Relaxed structures: MgMoO4

In MgMoO4, one Mo atom in 4 was replaced by Mn or Sb. All runs used one cell of 24 atoms, in which the atoms and the lattice relaxed.

Mn substituting for Mo in MgMoO4 (P2/c), 1 in 4, spin-polarized, relaxed in r2SCAN (VASP):
24
Lattice="-4.6426 0 -4.8336 4.6793 0 -4.8577 4.661 -5.6372 -0.0121" pbc="T T T"
Mo 2.338 -3.868 -8.536
Mg 0.032 -0.989 -8.48
O 3.551 -4.933 -7.779
O 3.374 -2.216 -7.563
O 1.325 -3.401 -7.007
O 1.138 -0.662 -6.794
Mg 4.657 -4.631 -6.087
Mo 2.353 -1.743 -6.063
O -1.177 -0.741 -5.388
O 3.569 -0.662 -5.332
O -1.312 -3.387 -5.167
O 3.382 -3.401 -5.119
O 1.333 -2.216 -4.563
O 6.026 -2.208 -4.606
O 5.779 -4.994 -4.396
O 1.156 -4.933 -4.348
Mo 2.369 -3.868 -3.591
Mg 0.014 -1.024 -3.634
O 3.571 -4.994 -2.897
O 3.324 -2.208 -2.687
O 1.339 -3.387 -2.101
O 1.205 -0.741 -1.88
Mg 4.693 -4.631 -1.206
Mn 2.335 -1.808 -1.217

Mn substituting for Mo in MgMoO4 (P2/c), 1 in 4, spin-polarized, relaxed in PBEsol (VASP):
24
Lattice="-4.6466 0 -4.8157 4.6998 0 -4.8556 4.6732 -5.626 -0.0199" pbc="T T T"
Mo 2.36 -3.854 -8.521
Mg 0.047 -0.998 -8.462
O 3.578 -4.922 -7.773
O 3.392 -2.221 -7.556
O 1.342 -3.385 -6.994
O 1.155 -0.66 -6.777
Mg 4.687 -4.61 -6.082
Mo 2.37 -1.749 -6.055
O -1.171 -0.749 -5.39
O 3.585 -0.66 -5.332
O -1.317 -3.376 -5.158
O 3.398 -3.385 -5.115
O 1.347 -2.221 -4.553
O 6.06 -2.209 -4.609
O 5.799 -4.985 -4.387
O 1.161 -4.922 -4.336
Mo 2.38 -3.854 -3.588
Mg 0.02 -1.027 -3.627
O 3.588 -4.985 -2.907
O 3.326 -2.209 -2.685
O 1.357 -3.376 -2.096
O 1.21 -0.749 -1.863
Mg 4.699 -4.61 -1.211
Mn 2.343 -1.795 -1.219

Sb substituting for Mo in MgMoO4 (P2/c), 1 in 4, spin-polarized, relaxed in r2SCAN (VASP):
24
Lattice="-4.6617 0 -4.9526 4.6881 0 -4.9691 4.6749 -5.6891 -0.0083" pbc="T T T"
Mg 0.023 -0.964 -8.681
Mo 2.289 -3.898 -8.643
O 3.546 -4.969 -7.963
O 3.362 -2.222 -7.708
O 1.321 -3.462 -7.125
O 1.156 -0.67 -6.963
Mg 4.671 -4.738 -6.238
Mo 2.354 -1.742 -6.205
O -1.055 -0.666 -5.44
O 3.551 -0.67 -5.447
O -1.305 -3.457 -5.254
O 3.387 -3.462 -5.286
O 1.346 -2.222 -4.702
O 6.001 -2.222 -4.566
O 5.812 -4.989 -4.491
O 1.162 -4.969 -4.448
Mo 2.418 -3.898 -3.768
Mg 0.01 -1.017 -3.721
O 3.558 -4.989 -2.967
O 3.369 -2.222 -2.892
O 1.325 -3.457 -2.187
O 1.075 -0.666 -2.001
Mg 4.698 -4.738 -1.22
Sb 2.341 -1.958 -1.244

Sb substituting for Mo in MgMoO4 (P2/c), 1 in 4, spin-polarized, relaxed in PBEsol (VASP):
24
Lattice="-4.6691 0 -4.9414 4.7092 0 -4.9708 4.6891 -5.6849 -0.0147" pbc="T T T"
Mg 0.035 -0.96 -8.673
Mo 2.319 -3.893 -8.639
O 3.574 -4.969 -7.962
O 3.375 -2.233 -7.715
O 1.343 -3.45 -7.116
O 1.175 -0.677 -6.952
Mg 4.692 -4.734 -6.229
Mo 2.37 -1.759 -6.202
O 3.564 -0.677 -5.452
O -1.038 -0.66 -5.424
O 3.396 -3.45 -5.289
O -1.307 -3.456 -5.24
O 1.364 -2.233 -4.69
O 6.029 -2.223 -4.557
O 5.835 -4.979 -4.488
O 1.165 -4.969 -4.443
Mo 2.42 -3.893 -3.766
Mg 0.015 -1.027 -3.717
O 3.573 -4.979 -2.975
O 3.379 -2.223 -2.907
O 1.337 -3.456 -2.195
O 1.068 -0.66 -2.011
Mg 4.717 -4.734 -1.235
Sb 2.35 -1.925 -1.246
